Relaxed structures: Fm-3m LiF(100) on I-43m Ca4Al6O13(100)

9 cells of LiF(100) on 1 of Ca4Al6O13(100), with [01-1] along [001]; the film is strained by +4.4% and +4.4% in the plane and −2.4% along its normal. The learned potential PET-MAD placed the film on the substrate, for up to three pairs of terminations. DFT then relaxed up to 6 Å on each side of the interface, with the rest of the substrate held and the rest of the film rigid, and the same atoms of each slab alone.

The interface (30 Al, 20 Ca, 81 F, 81 Li and 65 O atoms), relaxed in r2SCAN+rVV10:
277
Lattice="8.7841 0 0 0 8.7841 0 0 0 53.76" pbc="T T F"
Ca 3.032 1.887 7.127
O 0.798 2.04 7.051
Al 0.293 3.564 7.621
O 4.991 1.2 8.147
O 1.289 4.854 8.053
O 7.483 3.464 8.21
Ca 7.353 1.173 8.25
O 5.714 5.687 8.709
O 3.197 3.094 8.875
Al 6.621 4.373 9.43
Al 2.229 4.425 9.456
Al 4.478 2.107 9.567
Al 4.611 6.43 9.723
O 8.444 0.33 9.898
O 3.149 5.717 10.224
O 5.654 3.172 10.307
O 7.582 5.138 10.688
O 3.624 1.178 10.788
O 1.282 3.696 10.752
O 5.221 7.58 10.811
Ca 1.317 1.418 10.897
Ca 7.533 7.421 10.917
Al 0.001 4.402 11.711
Al 4.389 8.777 11.802
Ca 5.776 3.036 12.57
Ca 2.992 5.713 12.574
O 8.02 3.184 12.711
O 0.766 5.644 12.688
O 5.582 0.815 12.773
O 3.183 7.943 12.757
O 1.229 1.229 13.159
O 7.555 7.555 13.159
Al 2.196 0 13.946
Al 6.588 0 13.946
Al 0 2.196 13.946
O 4.392 4.392 13.946
Al 0 6.588 13.946
O 7.555 1.229 14.733
O 1.229 7.555 14.733
O 3.163 0.787 15.175
O 0.787 3.163 15.175
O 7.997 5.621 15.175
O 5.621 7.997 15.175
Ca 3.043 3.043 15.295
Ca 5.742 5.742 15.295
Al 4.392 0 16.142
Al 0 4.392 16.142
Ca 7.434 1.349 16.988
Ca 1.349 7.434 16.988
O 5.179 1.229 17.109
O 7.555 3.605 17.109
O 1.229 5.179 17.109
O 3.605 7.555 17.109
O 3.163 3.163 17.551
O 5.621 5.621 17.551
O 0 0 18.338
Al 4.392 2.196 18.338
Al 2.196 4.392 18.338
Al 6.588 4.392 18.338
Al 4.392 6.588 18.338
O 5.621 3.163 19.125
O 3.163 5.621 19.125
O 3.605 1.229 19.567
O 1.229 3.605 19.567
O 7.555 5.179 19.567
O 5.179 7.555 19.567
Ca 1.349 1.349 19.688
Ca 7.434 7.434 19.688
Al 4.392 0 20.534
Al 0 4.392 20.534
Ca 5.742 3.043 21.38
Ca 3.043 5.742 21.38
O 5.621 0.787 21.501
O 7.997 3.163 21.501
O 0.787 5.621 21.501
O 3.163 7.997 21.501
O 1.229 1.229 21.943
O 7.555 7.555 21.943
Al 2.196 0 22.73
Al 6.588 0 22.73
Al 0 2.196 22.73
O 4.392 4.392 22.73
Al 0 6.588 22.73
O 7.555 1.229 23.517
O 1.229 7.555 23.517
O 3.19 0.794 23.927
O 5.615 7.932 23.924
Ca 2.995 3.03 24.04
O 0.736 3.176 23.995
O 8.018 5.647 24.001
Ca 5.787 5.703 24.179
Al 4.411 8.767 24.875
Al 8.769 4.408 24.996
Ca 1.278 7.394 25.718
O 5.184 1.209 25.841
Ca 7.494 1.432 25.769
O 3.61 7.513 25.837
O 7.505 3.726 25.997
O 1.167 5.149 26.043
O 3.173 3.275 26.275
O 5.723 5.784 26.62
O 0.338 0.28 26.665
Al 4.294 2.163 27.022
Al 4.194 6.418 26.992
Al 2.186 4.377 27.241
Al 6.584 4.411 27.335
O 5.506 3.143 27.834
O 3.085 5.682 28.025
Ca 1.402 1.085 28.299
O 3.72 1.131 28.316
O 1.408 3.42 28.478
O 7.535 4.76 28.79
O 7.992 1.876 29.23
Al 8.618 3.47 29.152
Ca 5.748 1.602 29.35
Li 7.196 4.952 30.658
F 0.242 3.784 30.915
Li 1.831 5.121 30.901
F 0.961 0.619 31.006
Li 8.079 1.481 31.023
F 6.499 0.292 31.11
F 5.94 3.454 31.08
Li 4.591 5.069 31.106
F 0.471 6.562 31.138
F 3.76 0.827 31.248
Li 2.223 1.992 31.165
F 3.194 3.657 31.249
F 6.13 6.383 31.162
F 3.33 6.55 31.198
Li 7.65 7.547 31.173
Li 1.876 7.788 31.24
Li 4.803 7.883 31.259
Li 4.52 2.468 31.605
F 7.875 1.987 32.956
Li 0.336 3.582 32.992
Li 6.378 0.546 33.083
Li 0.592 0.592 33.122
F 1.96 2.113 33.092
Li 6.329 3.5 33.061
F 7.668 4.948 33.089
F 1.79 5.042 33.115
F 4.733 4.987 33.122
Li 6.221 6.348 33.117
Li 0.344 6.368 33.056
Li 3.322 6.488 33.132
F 7.818 7.871 33.087
F 1.988 7.984 33.136
Li 3.481 0.591 33.166
F 4.971 2.039 33.246
Li 3.143 3.739 33.189
F 4.867 7.902 33.153
F 0.477 0.608 35.044
Li 7.794 2.042 35.036
F 0.422 3.519 35.026
Li 7.778 7.896 35.04
F 3.402 0.611 35.077
F 6.368 0.573 35.055
Li 1.916 2.085 35.052
Li 4.869 2.071 35.089
F 6.324 3.515 35.054
F 3.341 3.552 35.069
Li 1.832 5.027 35.074
Li 4.81 4.979 35.06
Li 7.73 4.964 35.052
F 6.287 6.431 35.056
F 0.425 6.452 35.054
F 3.351 6.458 35.066
Li 1.919 7.92 35.064
Li 4.864 7.911 35.071
Li 0.448 0.597 37
Li 3.376 0.597 37
Li 6.304 0.597 37
F 1.912 2.061 37
F 4.84 2.061 37
F 7.768 2.061 37
Li 0.448 3.525 37
Li 3.376 3.525 37
Li 6.304 3.525 37
F 1.912 4.989 37
F 4.84 4.989 37
F 7.768 4.989 37
Li 0.448 6.453 37
Li 3.376 6.453 37
Li 6.304 6.453 37
F 1.912 7.917 37
F 4.84 7.917 37
F 7.768 7.917 37
F 0.448 0.597 38.934
F 3.376 0.597 38.934
F 6.304 0.597 38.934
Li 1.912 2.061 38.934
Li 4.84 2.061 38.934
Li 7.768 2.061 38.934
F 0.448 3.525 38.934
F 3.376 3.525 38.934
F 6.304 3.525 38.934
Li 1.912 4.989 38.934
Li 4.84 4.989 38.934
Li 7.768 4.989 38.934
F 0.448 6.453 38.934
F 3.376 6.453 38.934
F 6.304 6.453 38.934
Li 1.912 7.917 38.934
Li 4.84 7.917 38.934
Li 7.768 7.917 38.934
Li 0.448 0.597 40.869
Li 3.376 0.597 40.869
Li 6.304 0.597 40.869
F 1.912 2.061 40.869
F 4.84 2.061 40.869
F 7.768 2.061 40.869
Li 0.448 3.525 40.869
Li 3.376 3.525 40.869
Li 6.304 3.525 40.869
F 1.912 4.989 40.869
F 4.84 4.989 40.869
F 7.768 4.989 40.869
Li 0.448 6.453 40.869
Li 3.376 6.453 40.869
Li 6.304 6.453 40.869
F 1.912 7.917 40.869
F 4.84 7.917 40.869
F 7.768 7.917 40.869
F 0.448 0.597 42.804
F 3.376 0.597 42.804
F 6.304 0.597 42.804
Li 1.912 2.061 42.804
Li 4.84 2.061 42.804
Li 7.768 2.061 42.804
F 0.448 3.525 42.804
F 3.376 3.525 42.804
F 6.304 3.525 42.804
Li 1.912 4.989 42.804
Li 4.84 4.989 42.804
Li 7.768 4.989 42.804
F 0.448 6.453 42.804
F 3.376 6.453 42.804
F 6.304 6.453 42.804
Li 1.912 7.917 42.804
Li 4.84 7.917 42.804
Li 7.768 7.917 42.804
F 1.911 2.058 44.743
F 4.839 2.058 44.743
F 7.767 2.058 44.743
F 1.911 4.986 44.743
F 4.839 4.986 44.743
F 7.767 4.986 44.743
F 1.911 7.914 44.743
F 4.839 7.914 44.743
F 7.767 7.914 44.743
Li 0.459 0.603 44.755
Li 3.387 0.603 44.755
Li 6.315 0.603 44.755
Li 0.459 3.531 44.755
Li 3.387 3.531 44.755
Li 6.315 3.531 44.755
Li 0.459 6.459 44.755
Li 3.387 6.459 44.755
Li 6.315 6.459 44.755
Li 1.913 2.061 46.646
Li 4.841 2.061 46.646
Li 7.77 2.061 46.646
Li 1.913 4.989 46.646
Li 4.841 4.989 46.646
Li 7.77 4.989 46.646
Li 1.913 7.917 46.646
Li 4.841 7.917 46.646
Li 7.77 7.917 46.646
F 0.451 0.595 46.723
F 3.379 0.595 46.723
F 6.307 0.595 46.723
F 0.451 3.523 46.723
F 3.379 3.523 46.723
F 6.307 3.523 46.723
F 0.451 6.451 46.723
F 3.379 6.451 46.723
F 6.307 6.451 46.723

The strained slab of Fm-3m LiF(100) alone (81 F and 81 Li atoms), relaxed in r2SCAN+rVV10:
162
Lattice="8.7841 0 0 0 8.7841 0 0 0 28.8" pbc="T T F"
F 0.454 0.597 6.627
F 3.381 0.594 6.626
F 6.311 0.598 6.627
F 0.456 3.525 6.626
F 3.386 3.522 6.626
F 6.311 3.526 6.627
F 0.457 6.451 6.627
F 3.383 6.451 6.626
F 6.312 6.455 6.626
Li 1.906 2.052 6.685
Li 4.833 2.069 6.686
Li 7.763 2.06 6.685
Li 1.915 4.987 6.686
Li 4.844 4.991 6.686
Li 7.773 4.989 6.686
Li 1.916 7.909 6.686
Li 4.843 7.921 6.685
Li 7.769 7.919 6.686
Li 0.447 0.596 8.578
Li 3.376 0.594 8.578
Li 6.303 0.6 8.578
F 1.917 2.06 8.591
F 4.845 2.061 8.591
F 7.773 2.062 8.591
Li 0.451 3.524 8.577
Li 3.377 3.521 8.578
Li 6.307 3.527 8.578
F 1.919 4.987 8.591
F 4.847 4.99 8.591
F 7.775 4.99 8.591
Li 3.379 6.45 8.578
Li 0.45 6.452 8.578
Li 6.307 6.455 8.578
F 1.918 7.915 8.591
F 4.846 7.917 8.591
F 7.774 7.917 8.591
F 0.452 0.597 10.528
F 3.381 0.597 10.528
F 6.309 0.598 10.528
Li 1.911 2.06 10.529
Li 4.839 2.061 10.53
Li 7.768 2.061 10.53
F 0.453 3.525 10.528
F 3.381 3.525 10.528
F 6.309 3.526 10.528
Li 1.913 4.988 10.529
Li 4.84 4.989 10.529
Li 7.769 4.988 10.529
F 0.454 6.453 10.528
F 3.381 6.453 10.528
F 6.309 6.455 10.528
Li 1.912 7.915 10.529
Li 4.841 7.917 10.529
Li 7.767 7.917 10.529
Li 0.451 0.598 12.469
Li 3.379 0.598 12.469
Li 6.307 0.598 12.469
F 1.915 2.062 12.469
F 4.843 2.062 12.469
F 7.771 2.062 12.469
Li 0.451 3.526 12.469
Li 3.379 3.526 12.469
Li 6.307 3.526 12.469
F 1.915 4.99 12.469
F 4.843 4.99 12.469
F 7.771 4.99 12.469
Li 0.451 6.454 12.469
Li 3.379 6.454 12.469
Li 6.307 6.454 12.469
F 1.915 7.918 12.469
F 4.843 7.918 12.469
F 7.771 7.918 12.469
F 0.451 0.598 14.404
F 3.379 0.598 14.404
F 6.307 0.598 14.404
Li 1.915 2.062 14.404
Li 4.843 2.062 14.404
Li 7.771 2.062 14.404
F 0.451 3.526 14.404
F 3.379 3.526 14.404
F 6.307 3.526 14.404
Li 1.915 4.99 14.404
Li 4.843 4.99 14.404
Li 7.771 4.99 14.404
F 0.451 6.454 14.404
F 3.379 6.454 14.404
F 6.307 6.454 14.404
Li 1.915 7.918 14.404
Li 4.843 7.918 14.404
Li 7.771 7.918 14.404
Li 0.451 0.598 16.339
Li 3.379 0.598 16.339
Li 6.307 0.598 16.339
F 1.915 2.062 16.339
F 4.843 2.062 16.339
F 7.771 2.062 16.339
Li 0.451 3.526 16.339
Li 3.379 3.526 16.339
Li 6.307 3.526 16.339
F 1.915 4.99 16.339
F 4.843 4.99 16.339
F 7.771 4.99 16.339
Li 0.451 6.454 16.339
Li 3.379 6.454 16.339
Li 6.307 6.454 16.339
F 1.915 7.918 16.339
F 4.843 7.918 16.339
F 7.771 7.918 16.339
F 0.451 0.598 18.273
F 3.379 0.598 18.273
F 6.307 0.598 18.273
Li 1.915 2.062 18.273
Li 4.843 2.062 18.273
Li 7.771 2.062 18.273
F 0.451 3.526 18.273
F 3.379 3.526 18.273
F 6.307 3.526 18.273
Li 1.915 4.99 18.273
Li 4.843 4.99 18.273
Li 7.771 4.99 18.273
F 0.451 6.454 18.273
F 3.379 6.454 18.273
F 6.307 6.454 18.273
Li 1.915 7.918 18.273
Li 4.843 7.918 18.273
Li 7.771 7.918 18.273
Li 0.462 0.604 20.224
Li 3.39 0.604 20.224
Li 6.318 0.604 20.224
F 1.914 2.059 20.212
F 4.842 2.059 20.212
F 7.77 2.059 20.212
Li 0.462 3.532 20.224
Li 3.39 3.532 20.224
Li 6.318 3.532 20.224
F 1.914 4.987 20.212
F 4.842 4.987 20.212
F 7.77 4.987 20.212
Li 0.462 6.46 20.224
Li 3.39 6.46 20.224
Li 6.318 6.46 20.224
F 1.914 7.915 20.212
F 4.842 7.915 20.212
F 7.77 7.915 20.212
Li 1.917 2.062 22.116
Li 4.845 2.062 22.116
Li 7.773 2.062 22.116
Li 1.917 4.99 22.116
Li 4.845 4.99 22.116
Li 7.773 4.99 22.116
Li 1.917 7.918 22.116
Li 4.845 7.918 22.116
Li 7.773 7.918 22.116
F 0.455 0.596 22.193
F 3.383 0.596 22.193
F 6.311 0.596 22.193
F 0.455 3.524 22.193
F 3.383 3.524 22.193
F 6.311 3.524 22.193
F 0.455 6.452 22.193
F 3.383 6.452 22.193
F 6.311 6.452 22.193
